Relaxed point defects in ScMo2N4 (Pnnm)

Each is one defect in a periodic cell, named by the atoms that it adds and removes. Nearby atoms may have rearranged, and its site needn't be the most stable one. Unless it was free, the lattice is the bulk crystal's, which may come from another functional.

One N vacancy (Mo24N47Sc12, net moment 0.6 μB), relaxed in r2SCAN:
83
Lattice="0 10.0034 0 0 -5.0017 -8.8373 -10.7281 0 0" pbc="T T T"
N -9.347 -4.156 -7.391
N -6.884 -4.082 -7.383
Sc -5.347 -2.505 -7.364
N -3.828 -0.951 -7.37
N -1.364 -0.842 -7.379
N -9.345 0.798 -7.376
Mo -2.772 0.764 -7.359
Sc -5.361 2.506 -7.362
N -3.838 4.058 -7.356
N -1.381 4.141 -7.363
Mo -7.997 4.199 -7.367
Mo -2.753 5.766 -7.363
Mo -7.942 -0.753 -7.335
N -6.879 0.918 -7.339
Mo -8.101 -3.277 -5.908
N -6.715 -1.653 -5.903
Mo -2.611 -1.738 -5.893
N -9.174 -1.556 -5.939
Sc -0.009 -0.018 -5.894
N -1.541 1.55 -5.896
N -3.998 1.639 -5.889
Mo -8.121 1.727 -5.876
N -6.744 3.344 -5.888
Mo -2.615 3.261 -5.889
N -9.197 3.435 -5.887
Sc -0.015 5.006 -5.892
N -3.996 6.645 -5.896
N -1.538 6.554 -5.892
N -3.823 -0.953 -4.423
N -1.368 -0.861 -4.418
Mo -7.986 -0.776 -4.41
Mo -2.753 0.76 -4.42
N -9.357 0.851 -4.406
N -6.908 0.935 -4.408
Sc -5.357 2.493 -4.419
N -3.823 4.048 -4.415
N -1.368 4.141 -4.42
Mo -7.986 4.225 -4.427
Mo -2.753 5.761 -4.417
N -9.357 5.853 -4.432
N -6.908 5.937 -4.429
Sc -5.357 7.495 -4.419
N -9.197 -1.566 -2.95
Mo -8.121 6.729 -2.961
N -6.744 -1.658 -2.949
Sc -0.015 0.005 -2.945
N -3.996 1.643 -2.941
N -1.538 1.553 -2.945
Mo -8.101 1.725 -2.929
N -6.715 3.349 -2.934
Mo -2.611 3.264 -2.944
N -9.174 3.446 -2.899
Sc -0.009 4.984 -2.943
N -3.998 6.641 -2.948
N -1.541 6.551 -2.941
Mo -2.615 8.262 -2.949
Mo -7.997 -0.802 -1.47
Mo -2.753 0.764 -1.474
N -6.884 0.92 -1.454
Sc -5.347 2.496 -1.473
N -3.828 4.05 -1.467
Mo -7.942 4.249 -1.502
N -1.364 4.159 -1.458
N -9.345 5.8 -1.461
Mo -2.772 5.765 -1.478
N -6.879 5.92 -1.498
Sc -5.361 7.508 -1.475
N -3.838 9.06 -1.481
N -1.381 9.142 -1.474
N -9.347 0.846 -1.446
N -1.534 1.549 0
N -3.991 1.645 0
Mo -8.087 1.655 0
N -6.856 3.334 0
Mo -2.6 3.263 0
Sc -0.117 5.197 0
N -4.009 6.648 0
N -1.563 6.595 0
Mo -8.106 6.684 0
N -6.754 8.32 0
Mo -2.643 8.285 0
N -9.207 8.402 0
Sc -0.021 9.961 0
